Relaxed crystal structures

SbSiSe4 (R-3m), relaxed in r2SCAN+rVV10:
{"group": "R-3m", "cell": {"a": 3.646, "c": 37.63}, "sites": [["Sb", "3a", 0, 0, 0], ["Si", "3b", 0, 0, 0.5], ["Se", "6c", 0, 0, 0.1297], ["Se", "6c", 0, 0, 0.3793]]}

SbSiSe4 (C2/m), relaxed in r2SCAN+rVV10:
{"group": "C2/m", "cell": {"a": 30.315, "b": 3.753, "c": 5.856, "beta": 95.98}, "sites": [["Sb", "4i", 0.3007, 0, 0.8736], ["Si", "4i", 0.9137, 0, 0.8841], ["Se", "4i", 0.9743, 0, 0.1413], ["Se", "4i", 0.4095, 0, 0.6367], ["Se", "4i", 0.8593, 0, 0.1224], ["Se", "4i", 0.2665, 0, 0.2645]]}

SbSiSe4 (C2/m), relaxed in r2SCAN+rVV10:
{"group": "C2/m", "cell": {"a": 6.737, "b": 11.415, "c": 9.67, "beta": 101.02}, "sites": [["Sb", "4g", 0, 0.1697, 0], ["Si", "4i", 0.4328, 0, 0.765], ["Se", "4i", 0.1108, 0, 0.8052], ["Se", "4i", 0.3331, 0, 0.5261], ["Se", "8j", 0.1171, 0.3303, 0.8058]]}

SbSiSe4 (C2/m), no spin, relaxed in r2SCAN+rVV10:
{"group": "C2/m", "cell": {"a": 13.35, "b": 9.467, "c": 6.33, "beta": 93.76}, "sites": [["Sb", "4i", 0.2862, 0, 0.4959], ["Si", "4i", 0.0982, 0, 0.1273], ["Se", "4i", 0.9366, 0, 0.2304], ["Se", "8j", 0.1934, 0.1857, 0.2453], ["Se", "4i", 0.4568, 0, 0.3288]]}

SbSiSe4 (P-1), relaxed in r2SCAN+rVV10:
{"group": "P-1", "cell": {"a": 8.185, "b": 12.146, "c": 22.022, "alpha": 96.73, "beta": 88.19, "gamma": 105.27}, "sites": [["Sb", "2i", 0.0758, 0.1952, 0.0952], ["Sb", "2i", 0.0746, 0.529, 0.0915], ["Sb", "2i", 0.0751, 0.8639, 0.0974], ["Sb", "2i", 0.6681, 0.3046, 0.1482], ["Sb", "2i", 0.6641, 0.6372, 0.1475], ["Sb", "2i", 0.6662, 0.9725, 0.1497], ["Si", "2i", 0.9176, 0.0576, 0.3779], ["Si", "2i", 0.251, 0.2226, 0.3788], ["Si", "2i", 0.5825, 0.3909, 0.3817], ["Si", "2i", 0.9164, 0.5592, 0.3821], ["Si", "2i", 0.2495, 0.7251, 0.381], ["Si", "2i", 0.5826, 0.8915, 0.3793], ["Se", "2i", 0.2684, 0.0787, 0.1596], ["Se", "2i", 0.2638, 0.4134, 0.1553], ["Se", "2i", 0.2598, 0.7398, 0.1588], ["Se", "2i", 0.4815, 0.0867, 0.0832], ["Se", "2i", 0.4847, 0.4222, 0.082], ["Se", "2i", 0.4809, 0.7566, 0.0851], ["Se", "2i", 0.897, 0.1854, 0.194], ["Se", "2i", 0.8963, 0.5138, 0.1898], ["Se", "2i", 0.8904, 0.8508, 0.195], ["Se", "2i", 0.8463, 0.3113, 0.0492], ["Se", "2i", 0.8452, 0.652, 0.0497], ["Se", "2i", 0.8469, 0.9813, 0.0512], ["Se", "2i", 0.0151, 0.2299, 0.4359], ["Se", "2i", 0.3536, 0.3694, 0.3205], ["Se", "2i", 0.6786, 0.5652, 0.4386], ["Se", "2i", 0.0134, 0.7088, 0.3254], ["Se", "2i", 0.3498, 0.8987, 0.4379], ["Se", "2i", 0.6804, 0.0392, 0.3209], ["Se", "2i", 0.1514, 0.0514, 0.3199], ["Se", "2i", 0.483, 0.2406, 0.4381], ["Se", "2i", 0.8191, 0.3849, 0.3256], ["Se", "2i", 0.1541, 0.5755, 0.4382], ["Se", "2i", 0.4817, 0.72, 0.3209], ["Se", "2i", 0.8187, 0.91, 0.4361]]}

SbSiSe4 (P-1), relaxed in r2SCAN+rVV10:
{"group": "P-1", "cell": {"a": 8.186, "b": 12.145, "c": 22.541, "alpha": 77.72, "beta": 86.69, "gamma": 105.27}, "sites": [["Sb", "2i", 0.5439, 0.1318, 0.0952], ["Sb", "2i", 0.544, 0.4681, 0.0915], ["Sb", "2i", 0.5424, 0.799, 0.0976], ["Sb", "2i", 0.1184, 0.2057, 0.1482], ["Sb", "2i", 0.1147, 0.5387, 0.1476], ["Sb", "2i", 0.1161, 0.8726, 0.1498], ["Si", "2i", 0.9549, 0.137, 0.382], ["Si", "2i", 0.2896, 0.3042, 0.3823], ["Si", "2i", 0.6237, 0.4702, 0.3811], ["Si", "2i", 0.9571, 0.6384, 0.3791], ["Si", "2i", 0.2918, 0.8062, 0.3775], ["Si", "2i", 0.6242, 0.9709, 0.3787], ["Se", "2i", 0.7151, 0.9724, 0.1596], ["Se", "2i", 0.7118, 0.3098, 0.1554], ["Se", "2i", 0.7067, 0.6339, 0.1589], ["Se", "2i", 0.9536, 1.0313, 0.0832], ["Se", "2i", 0.9572, 0.3677, 0.082], ["Se", "2i", 0.9524, 0.6999, 0.0852], ["Se", "2i", 0.3321, 0.0562, 0.194], ["Se", "2i", 0.3327, 0.3872, 0.1899], ["Se", "2i", 0.3251, 0.7208, 0.1951], ["Se", "2i", 0.3298, 0.2786, 0.0491], ["Se", "2i", 0.3286, 0.619, 0.0497], ["Se", "2i", 0.3297, 0.9471, 0.0513], ["Se", "2i", 0.0332, 0.2731, 0.439], ["Se", "2i", 0.4064, 0.4914, 0.3255], ["Se", "2i", 0.7051, 0.6056, 0.4381], ["Se", "2i", 0.0728, 0.8252, 0.3209], ["Se", "2i", 0.3686, 0.9404, 0.4353], ["Se", "2i", 0.7471, 0.1565, 0.3204], ["Se", "2i", 0.2098, 0.168, 0.3256], ["Se", "2i", 0.5087, 0.2825, 0.4383], ["Se", "2i", 0.8758, 0.5056, 0.3208], ["Se", "2i", 0.1751, 0.6195, 0.4354], ["Se", "2i", 0.5457, 0.8387, 0.3198], ["Se", "2i", 0.8353, 0.9495, 0.4386]]}

SbSe2 (C2/m), no spin, relaxed in r2SCAN+rVV10:
{"group": "C2/m", "cell": {"a": 15.546, "b": 4.068, "c": 5.925, "beta": 109.88}, "sites": [["Sb", "4i", 0.3445, 0, 0.9181], ["Se", "4i", 0.9727, 0, 0.1656], ["Se", "4i", 0.2908, 0, 0.2861]]}

SbSiSe4 (P-1), relaxed in r2SCAN+rVV10:
{"group": "P-1", "cell": {"a": 8.011, "b": 7.871, "c": 33.077, "alpha": 93.68, "beta": 95.94, "gamma": 80.3}, "sites": [["Sb", "2i", 0.6978, 0.3289, 0.981], ["Sb", "2i", 0.6975, 0.8291, 0.981], ["Sb", "2i", 0.5031, 0.1386, 0.1443], ["Sb", "2i", 0.5018, 0.6376, 0.1434], ["Sb", "2i", 0.1079, 0.4799, 0.18], ["Sb", "2i", 0.1051, 0.9801, 0.1798], ["Si", "2i", 0.1252, 0.1249, 0.5001], ["Si", "2i", 0.3749, 0.3751, 0.5], ["Si", "2i", 0.866, 0.4038, 0.3321], ["Si", "2i", 0.117, 0.6543, 0.3319], ["Si", "2i", 0.369, 0.9035, 0.3318], ["Si", "2i", 0.6196, 0.1516, 0.3321], ["Se", "2i", 0.9034, 0.0565, 0.0244], ["Se", "2i", 0.9033, 0.5565, 0.0244], ["Se", "2i", 0.5491, 0.3739, 0.0478], ["Se", "2i", 0.5491, 0.8741, 0.0478], ["Se", "2i", 0.7132, 0.8603, 0.1868], ["Se", "2i", 0.7153, 0.3597, 0.1858], ["Se", "2i", 0.9007, 0.7551, 0.1362], ["Se", "2i", 0.9028, 0.251, 0.1355], ["Se", "2i", 0.3478, 0.1881, 0.2099], ["Se", "2i", 0.3511, 0.6841, 0.2096], ["Se", "2i", 0.2583, 0.4324, 0.1136], ["Se", "2i", 0.2586, 0.9315, 0.114], ["Se", "2i", 0.9052, 0.1212, 0.5393], ["Se", "2i", 0.4061, 0.6211, 0.5395], ["Se", "2i", 0.3754, 0.1453, 0.5396], ["Se", "2i", 0.8751, 0.6454, 0.5394], ["Se", "2i", 0.8686, 0.1749, 0.372], ["Se", "2i", 0.3682, 0.6726, 0.3709], ["Se", "2i", 0.9005, 0.6482, 0.3719], ["Se", "2i", 0.3971, 0.1508, 0.3708], ["Se", "2i", 0.6188, 0.3801, 0.2922], ["Se", "2i", 0.1147, 0.8876, 0.2932], ["Se", "2i", 0.0834, 0.4104, 0.292], ["Se", "2i", 0.5919, 0.903, 0.2935]]}

SbSiSe4 (P-1), relaxed in r2SCAN+rVV10:
{"group": "P-1", "cell": {"a": 12.208, "b": 6.919, "c": 25.912, "alpha": 90.82, "beta": 86.26, "gamma": 89.19}, "sites": [["Sb", "2i", -0.0054, 0.3433, 0.073], ["Sb", "2i", 0.3236, 0.3409, 0.0705], ["Sb", "2i", 0.6558, 0.3397, 0.0759], ["Sb", "2i", 0.1595, 0.8434, 0.0707], ["Sb", "2i", 0.4892, 0.8405, 0.072], ["Sb", "2i", 0.8259, 0.8404, 0.076], ["Si", "2i", 0.8862, -0.0039, 0.5154], ["Si", "2i", 0.6175, 0.0265, 0.501], ["Si", "2i", 0.112, 0.6518, 0.6969], ["Si", "2i", 0.8398, 0.6776, 0.6848], ["Si", "2i", 0.3455, 0.5712, 0.6905], ["Si", "2i", 0.6177, 0.5457, 0.7031], ["Se", "1a", 0, 0, 0], ["Se", "1e", 0.5, 0.5, 0], ["Se", "2i", 0.3304, 0.0011, 0.0017], ["Se", "2i", 0.1646, 0.5004, 0.0019], ["Se", "2i", -0.0165, 0.6779, 0.1339], ["Se", "2i", 0.3204, 0.6891, 0.1309], ["Se", "2i", 0.6473, 0.6747, 0.1337], ["Se", "2i", 0.151, 0.1826, 0.1312], ["Se", "2i", 0.483, 0.1779, 0.1318], ["Se", "2i", 0.8139, 0.1712, 0.1344], ["Se", "2i", 0.7576, 0.8172, 0.4761], ["Se", "2i", 0.8048, 0.1654, 0.584], ["Se", "2i", 0.6847, 0.3124, 0.5274], ["Se", "2i", 0.0225, 0.7985, 0.5404], ["Se", "2i", 0.497, 0.8892, 0.5612], ["Se", "2i", -0.0157, 0.4838, 0.6556], ["Se", "2i", 0.0315, 0.8866, 0.7502], ["Se", "2i", 0.8964, -0.0123, 0.694], ["Se", "2i", 0.2113, 0.4654, 0.749], ["Se", "2i", 0.7543, 0.5582, 0.7586], ["Se", "2i", 0.4725, 0.7366, 0.7331], ["Se", "2i", 0.4283, 0.3409, 0.637], ["Se", "2i", 0.5601, 0.2366, 0.694], ["Se", "2i", 0.2457, 0.7549, 0.6377], ["Se", "2i", 0.7035, 0.6677, 0.6295]]}

SbSiSe4 (C2/c), relaxed in r2SCAN+rVV10:
{"group": "C2/c", "cell": {"a": 6.961, "b": 18.499, "c": 11.238, "beta": 101.07}, "sites": [["Sb", "8f", 0.2469, 0.0644, 0.0477], ["Si", "8f", 0.2406, 0.3772, 0.5675], ["Se", "8f", 0.0553, 0.3279, 0.0146], ["Se", "8f", 0.0759, 0.1227, 0.5778], ["Se", "8f", 0.1731, 0.201, 0.272], ["Se", "8f", 0.2125, 0.4896, 0.6458]]}

SbSiSe4 (P-1), no spin, relaxed in r2SCAN+rVV10:
{"group": "P-1", "cell": {"a": 8.084, "b": 12.16, "c": 11.399, "alpha": 91.13, "beta": 84.65, "gamma": 104.65}, "sites": [["Sb", "2i", 0.7128, 0.1179, 0.9588], ["Sb", "2i", 0.7113, 0.4499, 0.952], ["Sb", "2i", 0.7114, 0.7838, 0.9427], ["Si", "2i", 0.1655, 0.0843, 0.4978], ["Si", "2i", 0.5, 0.2504, 0.4937], ["Si", "2i", 0.835, 0.4159, 0.4944], ["Se", "2i", 0.8829, 0.9788, 0.074], ["Se", "2i", 0.8878, 0.3189, 0.0788], ["Se", "2i", 0.8824, 0.6547, 0.0719], ["Se", "2i", 0.4983, 0.0814, 0.1442], ["Se", "2i", 0.5043, 0.4214, 0.1414], ["Se", "2i", 0.5021, 0.7511, 0.1307], ["Se", "2i", 0.9172, 0.0729, 0.6161], ["Se", "2i", 0.3901, 0.0906, 0.6054], ["Se", "2i", 0.5818, 0.4106, 0.6029], ["Se", "2i", 0.0452, 0.4258, 0.6182], ["Se", "2i", 0.2477, 0.7434, 0.6177], ["Se", "2i", 0.729, 0.7542, 0.6128]]}

SbSe2 (C2/m), no spin, relaxed in r2SCAN+rVV10:
{"group": "C2/m", "cell": {"a": 16.096, "b": 4.031, "c": 7.951, "beta": 138.7}, "sites": [["Sb", "4i", 0.3944, 0, 0.1152], ["Se", "4i", 0.889, 0, 0.851], ["Se", "4i", 0.1537, 0, 0.7035]]}
